Relaxed structures from a DFT study of these cases:
- an O vacancy with 2 N in place of 2 O beside it near the interface of amorphous HfO2 on amorphous In2O3
- an O vacancy near the interface of amorphous HfO2 on amorphous In2O3

They can include metastable forms and reference structures, such as a clean host or a free molecule. Learned potentials proposed many of the starting structures, and made any amorphous part.

A periodic cell (Hf40In52N2O155, charge +2), relaxed in r2SCAN:
249
Lattice="11 0 0 0 11 0 0 0 26.2338" pbc="T T T"
Hf 5.55 5.543 0.349
O 9.535 7.223 0.336
Hf 7.691 8.105 0.274
O 5.738 9.395 0.278
O 10.895 4.513 0.399
O 1.022 0.895 0.495
O 3.805 6.421 0.464
In 9.784 0.196 0.63
O 7.716 0.785 0.674
In 1.683 5.677 0.764
O 2.668 3.678 0.952
O 2.745 9.889 0.959
In 0.701 2.857 1.332
In 5.751 0.271 1.423
In 3.957 8.292 1.359
O 6.512 7.036 1.588
O 3.806 1.281 1.691
O 8.639 9.359 1.687
O 9.85 1.937 1.892
In 10.742 8.379 1.907
In 7.926 2.906 2.039
O 1.67 7.459 2.042
O 5.556 4.584 2.08
In 2.086 0.189 2.452
O 6.14 1.994 2.608
In 4.231 3.07 2.77
O 1.056 4.946 2.835
O 8.267 4.78 2.94
O 0.196 10.226 3.055
O 1.346 2.026 3.226
O 4.243 7.576 3.342
O 5.66 10.219 3.305
In 6.521 5.929 3.443
In 7.517 9.243 3.396
In 10.135 5.365 3.591
In 2.361 6.524 3.824
O 10.134 7.486 3.754
In 10.267 1.475 3.93
O 8.242 2.094 4.125
O 3.513 4.543 4.179
O 7.234 7.572 4.462
O 2.68 10.607 4.478
In 6.365 0.997 4.599
In 1.591 3.656 4.626
O 4.387 2.03 4.674
O 10.467 3.485 4.691
In 4.255 9.097 4.84
In 0.804 9.635 5.048
O 7.946 10.511 4.954
O 2.26 8.101 5.303
O 6.427 5.022 5.403
In 8.303 3.611 5.588
O 1.308 5.621 5.563
O 10.72 0.501 5.686
O 9.25 5.505 5.656
In 9.004 7.535 5.663
In 4.803 3.742 5.858
In 3.209 0.892 6.144
O 5.1 10.712 6.179
O 6.691 2.414 6.272
O 1.832 2.569 6.392
O 10.387 8.922 6.476
O 4.646 7.929 6.611
In 9.008 10.57 6.697
In 10.793 4.964 7.002
In 2.656 6.761 7.012
In 6.043 6.358 7.151
O 7.607 7.9 7.174
O 4.204 5.224 7.263
O 9.653 3.133 7.405
In 0.351 1.605 7.528
O 4.202 2.35 7.486
O 1.891 10.905 7.598
In 5.998 1.376 7.915
In 5.725 9.345 7.88
O 1.591 5.033 8.13
O 7.409 10.77 8.096
O 10.099 6.472 8.287
O 10.14 0.13 8.407
In 2.977 3.623 8.576
O 7.305 5.141 8.594
O 1.711 7.708 8.589
In 0.391 9.289 8.578
O 4.712 10.954 9.031
In 8.287 7.173 9.08
O 5.958 7.645 9.094
In 8.716 3.501 9.346
O 1.516 2.167 9.36
In 2.671 0.348 9.607
O 6.639 2.376 9.64
In 0.709 6.067 9.707
O 9.576 8.864 9.679
O 10.47 4.359 9.983
In 8.63 10.81 10
O 4.066 4.169 10.208
In 6.056 4.479 10.184
O 1.353 9.986 10.436
O 9.338 1.812 10.635
In 5.581 0.816 10.903
O 6.67 9.999 10.868
In 0.363 2.867 11.095
In 5.677 7.995 11.148
O 7.932 7.303 11.178
O 3.576 7.41 11.24
O 7.848 4.266 11.325
O 3.598 1.118 11.36
O 0.474 7.129 11.456
O 1.682 4.704 11.553
O 5.738 5.896 11.731
In 9.705 8.262 11.794
In 2.007 8.591 11.832
In 3.664 5.399 11.966
O 9.047 10.282 12.046
In 8.294 2.58 12.437
O 6.741 1.181 12.543
In 7.656 5.879 12.75
O 0.964 1.568 12.756
O 10.254 3.665 12.891
In 0.246 5.498 12.96
In 3.042 2.235 13.052
O 4.479 3.676 13.126
O 5.85 8.627 13.186
In 7.201 10.225 13.193
O 0.212 9.027 13.271
In 10.488 10.968 13.343
O 9.511 6.776 13.404
O 3.14 9.056 13.526
O 9.276 1.544 14.021
O 7.223 3.463 14.209
O 1.644 3.905 14.233
O 3.923 6.052 14.163
O 3.669 1.002 14.618
Hf 0.146 2.653 14.598
O 6.645 6.001 14.579
O 8.748 9.294 14.636
Hf 4.53 8.061 14.68
Hf 5.412 4.256 14.815
O 0.746 6.342 14.849
In 2.257 10.426 14.77
Hf 10.412 7.983 15.107
O 6.887 0.303 15.185
O 0.526 0.557 15.159
Hf 7.946 2.154 15.615
Hf 2.463 5.458 15.551
O 1.176 8.835 15.649
O 9.69 3.596 15.654
O 6.165 8.419 15.835
O 3.597 3.789 15.968
O 3.835 9.725 16.077
Hf 4.936 0.57 16.193
O 9.13 6.492 16.22
O 5.901 2.549 16.276
O 3.365 7.162 16.322
Hf 7.076 6.795 16.461
Hf 8.098 10.01 16.457
O 9.168 0.764 16.576
O 0.94 2.492 16.634
O 5.674 5.281 16.73
O 10.011 9.214 16.866
Hf 9.348 4.734 17.24
Hf 0.116 0.79 17.349
Hf 2.228 8.481 17.284
O 8.046 3.183 17.475
O 2.013 5.107 17.555
O 6.228 10.681 17.56
O 3.695 1.063 17.683
Hf 2.63 3.125 17.719
O 7.799 8.32 17.747
O 1.469 10.377 17.892
Hf 6.255 3.918 18.018
O 0.655 7.409 18.055
O 7.615 5.567 18.27
O 4.452 3.309 18.642
O 10.66 4.465 18.655
Hf 9.975 8.557 18.833
O 8.551 10.301 18.774
O 10.085 1.51 18.992
O 1.547 1.688 18.985
Hf 6.671 9.535 19.063
O 2.989 8.762 19.205
Hf 2.876 0.07 19.314
O 5.776 7.739 19.285
Hf 1.141 5.79 19.393
O 8.941 7.23 19.904
N 2.159 3.868 19.956
Hf 0.143 2.918 20.074
O 6.135 4.404 20.132
Hf 7.057 6.344 20.231
O 4.872 10.174 20.171
O 10.51 9.886 20.27
Hf 8.948 0.528 20.379
O 7.16 1.687 20.497
O 0.395 7.435 20.544
Hf 4.172 3.492 20.602
O 3.82 1.462 20.669
N 2.725 5.11 20.668
Hf 4.238 8.245 20.691
O 7.245 10.159 21.018
O 0.013 4.879 21.075
O 1.947 10.671 21.188
O 9.453 2.478 21.275
O 8.378 5.119 21.282
O 5.388 6.766 21.507
Hf 5.7 0.635 21.579
Hf 0.812 9.031 21.733
Hf 7.486 3.406 21.767
Hf 9.818 6.527 21.823
O 0.888 2.287 21.886
O 7.777 7.552 22.032
O 2.762 8.07 22.037
O 5.5 2.702 22.192
O 9.313 0.112 22.355
Hf 2.494 1.077 22.626
O 9.973 8.513 22.648
O 3.091 3.123 22.73
Hf 1.32 4.441 22.656
O 4.232 10.869 22.737
Hf 8.07 9.527 22.884
O 0.695 6.478 23
O 6.422 4.819 23.084
Hf 10.229 1.773 23.222
Hf 6.445 6.822 23.398
O 6.785 0.322 23.468
O 8.261 2.837 23.538
Hf 4.49 4.398 23.626
O 6.094 8.869 23.559
O 0.853 0.56 23.745
O 10.874 3.66 23.852
O 9.273 6.231 23.917
O 1.089 8.973 23.853
O 4.544 6.445 23.999
Hf 2.546 7.258 23.985
O 2.567 5.133 24.096
Hf 4.997 10.273 24.557
O 3.114 0.738 24.719
Hf 10.438 7.833 24.722
O 8.513 8.96 24.805
O 3.41 9.017 24.851
O 9.402 1.122 25.001
Hf 7.452 1.729 25.091
In 9.418 4.567 25.178
O 4.926 3.852 25.437
O 6.885 6.545 25.387
Hf 1.699 10.306 25.389
O 1.193 7.084 25.535
O 5.49 1.08 25.61
In 3.63 2.208 26.047
O 7.817 3.533 26.156
O 10.919 9.504 26.206

A periodic cell (Hf40In52N2O155, charge +4), relaxed in r2SCAN:
249
Lattice="11 0 0 0 11 0 0 0 26.2338" pbc="T T T"
O 10.918 9.485 0.014
O 9.502 7.15 0.301
Hf 7.659 8.117 0.284
O 5.745 9.403 0.311
Hf 5.593 5.479 0.356
O 3.866 6.416 0.41
O 0.987 0.873 0.53
O 10.94 4.553 0.499
In 9.774 0.206 0.656
O 7.713 0.833 0.722
In 1.744 5.694 0.778
O 2.686 3.701 0.951
O 2.773 9.89 0.976
In 0.734 2.853 1.364
In 3.959 8.26 1.383
In 5.743 0.276 1.465
O 6.547 7.008 1.588
O 3.804 1.3 1.693
O 8.658 9.337 1.676
O 9.87 1.95 1.915
In 10.77 8.373 1.944
O 1.72 7.464 2.046
In 7.938 2.891 2.095
O 5.562 4.56 2.099
In 2.111 0.184 2.486
O 6.147 1.984 2.656
In 4.242 3.051 2.82
O 8.294 4.783 2.932
O 1.114 4.957 2.887
O 0.225 10.214 3.083
O 1.38 2.025 3.249
O 5.682 10.197 3.32
O 4.277 7.541 3.354
In 7.543 9.228 3.404
In 6.54 5.916 3.456
In 10.166 5.338 3.6
O 10.162 7.461 3.756
In 2.388 6.507 3.857
In 10.294 1.463 3.952
O 8.272 2.086 4.154
O 3.549 4.523 4.221
O 7.261 7.559 4.47
O 2.714 10.589 4.494
In 6.394 0.974 4.628
O 4.408 2.002 4.707
O 10.501 3.471 4.713
In 1.624 3.646 4.67
In 4.287 9.07 4.853
O 7.995 10.501 4.947
In 0.843 9.623 5.08
O 2.294 8.085 5.327
O 6.46 5.001 5.412
In 8.336 3.598 5.62
O 1.353 5.607 5.615
O 10.758 0.491 5.709
O 9.287 5.49 5.672
In 9.03 7.517 5.669
In 4.842 3.715 5.884
In 3.245 0.866 6.165
O 5.143 10.682 6.181
O 6.723 2.4 6.291
O 1.868 2.56 6.445
O 10.417 8.897 6.49
O 4.677 7.896 6.621
In 9.046 10.551 6.698
In 10.828 4.952 7.024
In 2.692 6.742 7.049
In 6.075 6.326 7.151
O 7.636 7.875 7.186
O 4.235 5.192 7.293
O 9.694 3.113 7.431
O 4.242 2.307 7.505
In 0.381 1.577 7.556
O 1.918 10.863 7.607
In 6.037 1.339 7.917
In 5.779 9.311 7.865
O 7.454 10.743 8.091
O 1.612 5.02 8.185
O 10.131 6.466 8.304
O 10.178 0.088 8.428
In 2.987 3.58 8.552
O 7.333 5.111 8.601
O 1.752 7.692 8.641
In 0.406 9.248 8.601
O 4.758 10.904 9.024
In 8.312 7.138 9.093
O 5.991 7.611 9.095
O 1.554 2.118 9.394
In 8.743 3.473 9.353
In 2.706 0.274 9.594
O 6.688 2.34 9.646
In 0.709 6.064 9.737
O 9.607 8.822 9.723
O 10.474 4.359 10.019
In 8.672 10.774 10.001
O 4.089 4.077 10.206
In 6.077 4.442 10.179
O 1.364 9.957 10.498
O 9.389 1.773 10.663
In 5.647 0.774 10.879
O 6.757 9.991 10.857
In 0.397 2.867 11.095
In 5.745 7.959 11.125
O 7.944 7.25 11.201
O 7.865 4.245 11.325
O 3.637 7.378 11.302
O 3.656 0.934 11.365
O 0.498 7.104 11.519
O 1.675 4.655 11.616
O 5.741 5.837 11.761
In 9.713 8.222 11.829
In 3.656 5.32 11.906
In 2.053 8.546 11.86
O 9.077 10.246 12.084
In 8.322 2.567 12.423
O 6.744 1.2 12.571
O 1.014 1.595 12.784
In 7.65 5.826 12.795
O 10.248 3.622 12.914
In 3.116 2.075 12.985
In 0.223 5.469 13.008
O 4.463 3.57 13.101
O 5.905 8.672 13.127
In 10.566 0.013 13.235
In 7.243 10.257 13.219
O 0.212 9.031 13.38
O 9.486 6.764 13.45
O 3.172 8.896 13.625
O 9.251 1.523 14.047
O 3.863 5.902 14.104
O 7.241 3.66 14.207
O 1.474 4.005 14.393
O 6.425 6.231 14.537
Hf 4.699 7.8 14.496
O 3.634 0.895 14.616
Hf 0.107 2.632 14.649
Hf 5.338 4.316 14.754
O 0.722 6.461 14.844
O 8.657 9.257 14.766
In 2.253 10.295 14.783
O 0.502 0.484 15.13
O 6.82 0.352 15.204
Hf 10.367 8.004 15.163
Hf 7.885 2.246 15.586
Hf 2.386 5.548 15.553
O 9.68 3.614 15.686
O 1.111 8.873 15.846
O 3.575 3.824 15.854
O 5.99 8.463 15.897
Hf 4.897 0.571 16.206
O 9.035 6.526 16.203
O 3.333 7.248 16.181
O 5.85 2.592 16.252
O 3.637 9.905 16.428
Hf 7.003 6.882 16.526
Hf 7.989 10.111 16.51
O 9.041 0.877 16.629
O 0.902 2.274 16.749
O 5.647 5.318 16.684
O 10.005 9.552 16.979
Hf 10.952 0.475 17.21
Hf 9.313 4.774 17.254
Hf 2.361 8.567 17.329
Hf 2.638 3.072 17.451
O 7.995 3.23 17.466
O 1.926 5.043 17.534
O 6.137 10.702 17.592
O 3.639 1.249 17.665
O 7.804 8.405 17.736
O 0.325 7.441 17.939
Hf 6.187 3.977 17.997
O 1.485 10.394 18.224
O 7.587 5.592 18.263
O 4.301 3.583 18.611
O 10.644 4.5 18.676
Hf 9.871 8.634 18.872
O 8.348 10.372 18.869
O 10.37 1.402 19.021
O 2.717 7.402 19.057
O 5.777 7.571 19.088
Hf 6.454 9.478 19.088
Hf 1.097 6.06 19.223
Hf 2.915 0.322 19.376
O 2.015 2.378 19.462
O 4.284 9.752 19.65
O 8.859 7.31 19.929
Hf 0.124 2.989 20.083
O 6.156 4.366 20.132
Hf 7.08 6.35 20.241
Hf 8.977 0.593 20.328
O 10.411 9.95 20.311
N 2.801 5.02 20.363
Hf 4.022 7.847 20.522
O 4.224 1.355 20.579
O 7.194 1.705 20.59
Hf 4.171 3.379 20.587
O 0.318 7.555 20.551
O 0.36 4.907 21.003
O 6.884 10.095 21.071
O 9.465 2.547 21.208
O 8.513 5.143 21.236
N 3.584 5.55 21.157
O 1.9 10.854 21.182
O 5.579 7.053 21.463
Hf 7.502 3.48 21.749
Hf 5.805 0.733 21.797
Hf 0.785 9.171 21.758
Hf 9.825 6.622 21.854
O 0.822 2.405 21.975
O 2.684 8.21 21.973
O 7.87 7.58 22.136
O 9.201 0.174 22.317
O 5.508 2.788 22.288
O 3.045 3.153 22.58
Hf 2.422 1.117 22.731
O 9.997 8.593 22.686
O 4.217 10.961 22.784
Hf 1.167 4.42 22.886
Hf 8.049 9.551 22.927
O 6.46 4.938 22.966
O 0.707 6.48 22.989
Hf 10.131 1.807 23.252
Hf 6.434 6.901 23.416
O 8.188 2.778 23.49
Hf 4.497 4.458 23.469
O 6.795 0.34 23.592
O 6.136 8.914 23.695
O 0.775 0.575 23.751
O 4.492 6.517 23.804
O 9.335 6.283 23.934
O 1.1 9.017 23.87
O 10.724 3.696 23.995
Hf 2.53 7.301 23.959
O 2.578 5.11 24.118
Hf 4.984 10.284 24.611
O 3.041 0.807 24.77
Hf 10.444 7.897 24.751
O 8.543 9.005 24.83
O 3.403 9.034 24.855
O 9.362 1.141 25.026
Hf 7.432 1.806 25.155
O 4.966 3.893 25.317
In 9.384 4.825 25.428
O 6.88 6.533 25.379
O 1.211 7.089 25.525
Hf 1.699 10.32 25.46
O 5.478 1.103 25.651
In 3.7 2.283 26.052
O 7.794 3.624 26.196

A periodic cell (Hf40In52N2O155), relaxed in r2SCAN:
249
Lattice="11 0 0 0 11 0 0 0 26.2338" pbc="T T T"
O 10.931 9.546 0.017
Hf 5.37 5.569 0.129
O 9.538 7.271 0.333
Hf 7.729 8.255 0.261
O 5.847 9.581 0.255
O 10.917 4.606 0.435
O 1.065 0.895 0.542
O 3.757 6.624 0.516
In 9.807 0.262 0.615
O 7.717 0.927 0.728
In 1.693 5.774 0.786
O 2.686 3.773 0.934
O 2.819 9.783 1.12
In 0.754 2.92 1.348
In 5.71 0.451 1.377
In 4.349 8.404 1.471
O 3.769 1.394 1.558
O 8.687 9.473 1.703
O 6.499 7.546 1.817
O 9.902 2.015 1.867
In 7.945 2.922 1.996
O 5.495 4.791 1.965
In 10.684 8.444 1.951
O 1.475 7.409 2.174
In 2.146 0.229 2.462
O 6.096 2.149 2.61
In 4.199 3.183 2.653
O 1.024 4.872 2.858
O 8.219 4.789 2.967
O 0.202 10.29 3.099
O 1.365 2.032 3.248
O 5.579 10.27 3.211
In 7.385 9.161 3.308
In 6.466 6 3.39
O 4.219 7.57 3.436
In 10.118 5.382 3.563
O 9.959 7.493 3.729
In 2.346 6.537 3.84
In 10.282 1.454 3.887
O 8.245 2.041 4.063
O 3.498 4.565 4.152
In 6.339 0.992 4.537
O 2.674 10.612 4.495
O 4.345 2.035 4.617
In 1.577 3.657 4.626
O 7.092 7.59 4.56
O 10.431 3.479 4.703
In 4.221 9.098 4.896
O 7.871 10.445 4.904
In 0.795 9.664 5.071
O 2.226 8.117 5.347
O 6.405 5.01 5.355
In 8.276 3.614 5.486
O 9.213 5.519 5.642
O 1.286 5.629 5.552
In 8.928 7.556 5.629
O 10.681 0.517 5.688
In 4.792 3.73 5.797
In 3.203 0.91 6.122
O 6.692 2.394 6.215
O 5.084 10.709 6.174
O 1.817 2.576 6.404
O 10.348 8.918 6.462
In 8.962 10.573 6.641
O 4.614 7.928 6.662
In 10.757 4.952 6.955
In 2.641 6.748 7.01
In 6.033 6.346 7.093
O 4.188 5.21 7.217
O 7.584 7.897 7.195
O 9.647 3.119 7.402
In 0.322 1.591 7.517
O 4.21 2.348 7.452
O 1.871 10.893 7.576
In 5.996 1.361 7.867
In 5.725 9.325 7.907
O 1.564 5.003 8.095
O 7.394 10.758 8.069
O 10.066 6.417 8.299
O 10.108 0.105 8.384
In 2.96 3.601 8.537
O 7.293 5.124 8.549
O 1.673 7.687 8.573
In 0.367 9.281 8.554
O 4.699 10.948 9.012
In 8.258 7.141 9.07
O 5.949 7.62 9.114
O 1.509 2.135 9.344
In 8.729 3.481 9.324
In 2.663 0.318 9.594
O 6.633 2.351 9.603
In 0.694 6.029 9.668
O 9.558 8.85 9.673
O 10.474 4.319 10.031
In 8.609 10.781 10
In 6.055 4.458 10.132
O 4.066 4.168 10.151
O 1.355 9.947 10.422
O 9.333 1.76 10.615
O 6.678 10 10.817
In 5.576 0.808 10.881
In 0.37 2.778 11.092
O 7.93 7.266 11.169
O 3.594 7.397 11.242
In 5.7 7.981 11.168
O 3.591 1.113 11.343
O 7.853 4.221 11.265
O 0.471 7.105 11.402
O 1.715 4.649 11.5
O 5.754 5.858 11.704
In 9.704 8.238 11.751
In 2.011 8.558 11.84
In 3.682 5.369 11.938
O 9.017 10.228 12.114
In 8.313 2.548 12.413
O 6.736 1.177 12.526
In 7.668 5.8 12.717
O 0.946 1.491 12.768
In 0.223 5.415 12.815
O 10.253 3.596 12.859
In 3.034 2.195 13.075
O 4.48 3.647 13.109
O 5.862 8.675 13.188
O 0.227 8.971 13.25
O 9.517 6.737 13.341
In 7.198 10.261 13.269
In 10.484 10.9 13.414
O 3.101 8.992 13.568
O 9.285 1.517 14.027
O 7.259 3.529 14.12
O 4.029 6.042 14.115
O 1.652 3.805 14.197
O 3.649 0.952 14.612
Hf 0.148 2.581 14.637
O 6.734 6.044 14.554
O 0.847 6.366 14.553
Hf 4.56 8.068 14.722
Hf 5.426 4.321 14.774
O 8.894 9.277 14.862
In 2.262 10.318 14.892
Hf 10.451 7.847 14.982
O 6.953 0.325 15.195
O 0.539 0.451 15.207
Hf 2.456 5.449 15.42
Hf 7.954 2.239 15.583
O 9.716 3.65 15.601
O 1.096 8.711 15.808
O 3.639 3.874 15.92
O 6.195 8.412 15.866
O 3.942 9.723 16.034
Hf 4.935 0.588 16.194
O 5.932 2.606 16.201
O 9.258 6.524 16.16
O 3.328 7.157 16.234
Hf 7.192 6.846 16.423
O 9.166 0.938 16.625
O 0.874 2.41 16.625
Hf 8.146 10.14 16.615
O 5.731 5.377 16.685
Hf 9.437 4.761 17.238
O 1.666 5.119 17.246
O 10.196 9.765 17.254
O 8.064 3.271 17.427
Hf 2.122 8.193 17.45
Hf 0.063 0.656 17.458
O 6.224 10.657 17.515
O 3.623 1.15 17.589
Hf 2.557 3.153 17.608
O 7.935 8.36 17.774
Hf 6.276 4.013 17.978
O 0.374 7.357 18.078
O 7.709 5.643 18.213
O 1.83 10.029 18.227
O 4.47 3.354 18.505
O 10.551 4.474 18.799
O 1.468 1.593 18.939
Hf 9.93 8.649 18.936
O 8.347 10.387 18.909
O 10.073 1.531 19.038
O 2.836 7.067 19.195
Hf 6.47 9.578 19.177
Hf 2.929 0.265 19.395
Hf 1.163 5.795 19.367
N 2.154 3.942 19.535
O 5.73 7.723 19.475
O 4.831 10.588 19.898
O 6.126 4.533 20.034
O 9.065 7.172 19.96
Hf 0.248 2.946 20.084
Hf 7.185 6.405 20.207
Hf 8.895 0.627 20.43
Hf 4.035 3.623 20.433
O 10.465 9.95 20.354
O 7.156 1.793 20.575
O 0.497 7.493 20.682
O 3.646 1.673 20.844
Hf 3.955 7.011 20.919
O 7.08 10.216 21.098
O 0.253 4.954 21.171
O 1.986 10.682 21.198
O 9.547 2.532 21.305
O 8.407 5.169 21.378
Hf 5.609 0.739 21.542
N 3.379 5.175 21.701
O 5.725 6.616 21.708
Hf 7.448 3.486 21.833
Hf 0.86 9.113 21.812
O 1.061 2.467 21.943
Hf 9.896 6.58 21.881
O 7.901 7.675 22.044
O 5.39 2.87 22.134
O 2.843 8.034 22.16
O 9.269 0.18 22.379
O 10.051 8.587 22.733
O 4.253 10.911 22.744
Hf 2.489 1.083 22.778
Hf 1.352 4.495 22.942
Hf 8.053 9.591 22.916
Hf 10.239 1.815 23.241
O 6.553 4.742 23.309
O 0.568 6.457 23.263
O 6.762 0.343 23.484
O 8.257 2.771 23.49
Hf 4.486 4.479 23.456
Hf 6.76 6.757 23.51
O 3.001 2.924 23.605
O 0.812 0.567 23.743
O 6.238 8.801 23.755
O 9.071 6.333 23.945
O 1.218 9.007 23.907
O 10.802 3.695 23.963
O 4.752 6.425 24.201
Hf 2.686 7.318 24.17
O 2.584 5.253 24.368
Hf 5.078 10.316 24.544
O 3.131 0.549 24.828
Hf 10.491 7.915 24.754
O 8.617 9.099 24.85
O 9.389 1.151 25.006
O 3.555 8.987 24.973
Hf 7.447 1.799 25.085
In 9.405 4.72 25.273
O 4.938 3.896 25.41
O 5.492 1.176 25.553
O 6.952 6.574 25.617
Hf 1.811 10.195 25.564
O 1.257 7.288 25.652
In 3.552 2.338 25.813
O 7.869 3.577 26.137

A periodic cell (Hf40In52N2O155, charge +3, net moment 1 μB), relaxed in r2SCAN:
249
Lattice="11 0 0 0 11 0 0 0 26.2338" pbc="T T T"
O 10.942 9.516 0.01
Hf 5.582 5.497 0.317
O 9.546 7.219 0.344
Hf 7.703 8.126 0.289
O 5.764 9.432 0.324
O 10.963 4.543 0.443
O 3.862 6.44 0.426
O 1.02 0.886 0.543
In 9.802 0.233 0.635
O 7.737 0.86 0.716
In 1.745 5.71 0.755
O 2.712 3.718 0.956
O 2.784 9.864 1.002
In 0.761 2.875 1.372
In 4.062 8.287 1.374
In 5.76 0.306 1.452
O 6.526 7.062 1.598
O 3.815 1.312 1.669
O 8.661 9.375 1.693
O 9.896 1.97 1.91
In 10.76 8.383 1.94
In 7.955 2.891 2.07
O 5.571 4.578 2.065
O 1.677 7.441 2.058
In 2.128 0.186 2.479
O 6.154 2.008 2.654
In 4.244 3.069 2.791
O 1.094 4.921 2.874
O 8.289 4.766 2.967
O 0.227 10.225 3.089
O 1.394 2.02 3.259
O 5.673 10.21 3.31
In 6.531 5.923 3.437
O 4.27 7.548 3.355
In 7.526 9.224 3.396
In 10.167 5.343 3.606
In 2.382 6.506 3.837
O 10.146 7.467 3.766
In 10.309 1.454 3.941
O 8.282 2.057 4.138
O 3.545 4.53 4.206
O 7.242 7.558 4.473
O 2.712 10.584 4.498
In 6.391 0.972 4.614
O 4.399 2.005 4.691
O 10.498 3.464 4.724
In 1.625 3.642 4.667
In 4.282 9.068 4.853
O 7.97 10.477 4.962
In 0.837 9.613 5.074
O 2.288 8.076 5.325
O 6.452 5 5.4
In 8.333 3.591 5.585
O 1.342 5.602 5.601
O 10.756 0.485 5.71
O 9.276 5.487 5.676
In 9.017 7.517 5.661
In 4.84 3.711 5.868
In 3.242 0.864 6.157
O 5.138 10.682 6.183
O 6.724 2.395 6.278
O 1.866 2.558 6.448
O 10.413 8.89 6.493
O 4.672 7.893 6.621
In 9.045 10.548 6.696
In 10.817 4.935 7.015
In 2.681 6.731 7.037
In 6.068 6.316 7.144
O 7.63 7.861 7.19
O 4.225 5.184 7.28
O 9.688 3.095 7.431
O 4.245 2.303 7.494
In 0.377 1.565 7.556
O 1.918 10.857 7.607
In 6.036 1.327 7.905
In 5.778 9.301 7.867
O 7.452 10.733 8.09
O 1.603 5.004 8.174
O 10.127 6.442 8.31
O 10.177 0.073 8.431
In 2.98 3.565 8.541
O 7.325 5.095 8.6
O 1.745 7.674 8.635
In 0.402 9.232 8.6
O 4.754 10.896 9.02
In 8.307 7.118 9.091
O 5.98 7.595 9.092
O 1.552 2.103 9.396
In 8.74 3.451 9.354
In 2.703 0.259 9.597
O 6.682 2.321 9.641
In 0.706 6.04 9.735
O 9.605 8.802 9.724
O 10.472 4.332 10.023
In 8.668 10.751 10.006
O 4.081 4.068 10.194
In 6.072 4.42 10.175
O 1.368 9.933 10.497
O 9.381 1.749 10.666
O 6.753 9.965 10.843
In 5.648 0.749 10.878
In 0.394 2.841 11.103
In 5.739 7.939 11.124
O 7.94 7.225 11.196
O 7.857 4.215 11.328
O 3.63 7.355 11.312
O 3.656 0.916 11.369
O 0.494 7.078 11.516
O 1.671 4.633 11.615
O 5.736 5.815 11.754
In 9.708 8.194 11.831
In 3.653 5.291 11.913
In 2.045 8.524 11.871
O 9.07 10.217 12.092
In 8.319 2.541 12.435
O 6.745 1.165 12.572
O 1.013 1.562 12.788
In 7.643 5.802 12.792
O 10.246 3.59 12.914
In 3.116 2.041 13.004
In 0.219 5.439 13.013
O 4.465 3.539 13.096
O 5.906 8.646 13.125
In 7.244 10.23 13.247
In 10.563 10.977 13.249
O 9.48 6.733 13.444
O 0.211 8.995 13.376
O 3.174 8.877 13.63
O 9.25 1.489 14.052
O 3.863 5.867 14.104
O 7.236 3.616 14.212
O 1.472 3.969 14.392
O 6.425 6.196 14.531
Hf 4.694 7.764 14.494
O 3.637 0.863 14.633
Hf 0.108 2.595 14.658
Hf 5.335 4.28 14.765
O 0.716 6.425 14.845
O 8.661 9.231 14.781
In 2.259 10.26 14.815
O 0.502 0.445 15.135
O 6.821 0.317 15.222
Hf 10.368 7.976 15.174
Hf 7.882 2.212 15.603
Hf 2.383 5.513 15.564
O 9.677 3.585 15.678
O 3.577 3.792 15.849
O 5.978 8.428 15.891
O 1.111 8.832 15.852
Hf 4.893 0.53 16.235
O 9.043 6.506 16.196
O 3.326 7.223 16.17
O 5.852 2.556 16.267
Hf 7.004 6.855 16.525
O 3.626 9.876 16.46
Hf 7.992 10.081 16.542
O 9.046 0.847 16.638
O 0.902 2.235 16.743
O 5.656 5.287 16.682
O 10.01 9.516 16.991
Hf 10.958 0.442 17.228
Hf 9.321 4.752 17.244
Hf 2.343 8.505 17.36
Hf 2.633 3.045 17.462
O 8.002 3.205 17.47
O 1.932 5.012 17.531
O 6.137 10.659 17.611
O 3.659 1.228 17.695
O 7.793 8.367 17.74
Hf 6.192 3.954 18.016
O 0.365 7.423 17.96
O 7.603 5.569 18.242
O 1.487 10.359 18.236
O 4.283 3.615 18.609
O 10.674 4.473 18.635
Hf 9.899 8.601 18.892
O 8.347 10.332 18.867
O 10.37 1.378 19.023
O 2.743 7.3 19.043
O 5.767 7.52 19.079
Hf 6.439 9.432 19.116
Hf 1.111 6.006 19.285
Hf 2.949 0.249 19.398
O 2.026 2.413 19.45
O 4.285 9.696 19.659
O 8.88 7.267 19.925
Hf 0.101 2.981 20.07
O 6.186 4.362 20.108
Hf 7.097 6.316 20.224
Hf 8.961 0.567 20.332
O 10.409 9.929 20.322
O 0.332 7.551 20.537
Hf 4.038 7.674 20.548
O 4.151 1.361 20.626
O 7.186 1.696 20.564
Hf 4.034 3.423 20.563
N 2.573 4.992 20.675
O 0.087 4.916 21.019
O 6.902 10.108 21.069
O 9.453 2.524 21.197
N 3.686 5.499 21.236
O 1.901 10.826 21.179
O 8.461 5.152 21.282
O 5.667 7.082 21.489
Hf 7.481 3.474 21.742
Hf 5.788 0.753 21.775
Hf 0.808 9.145 21.764
O 0.86 2.399 21.909
Hf 9.848 6.595 21.86
O 2.717 8.187 21.969
O 5.497 2.805 22.247
O 7.924 7.615 22.163
O 9.219 0.181 22.317
Hf 2.448 1.106 22.728
O 3.062 3.104 22.703
Hf 1.257 4.46 22.744
O 10.035 8.603 22.71
O 4.231 10.939 22.785
Hf 8.075 9.56 22.932
O 6.475 4.936 22.995
O 0.74 6.51 22.955
Hf 10.174 1.827 23.221
Hf 4.5 4.503 23.426
Hf 6.503 6.901 23.432
O 8.224 2.821 23.494
O 6.802 0.373 23.566
O 6.181 8.921 23.723
O 0.796 0.602 23.752
O 10.8 3.711 23.896
O 4.557 6.553 23.868
O 1.145 9.036 23.873
O 9.359 6.291 23.957
Hf 2.571 7.308 23.952
O 2.591 5.164 24.086
Hf 5.01 10.295 24.603
O 3.07 0.788 24.78
Hf 10.474 7.914 24.756
O 8.57 9.028 24.845
O 3.442 9.04 24.876
O 9.392 1.17 25.009
Hf 7.455 1.813 25.13
O 4.959 3.923 25.305
In 9.442 4.714 25.309
O 6.927 6.537 25.407
O 1.232 7.111 25.513
Hf 1.738 10.316 25.471
O 5.503 1.123 25.641
In 3.713 2.307 26.019
O 7.83 3.616 26.179
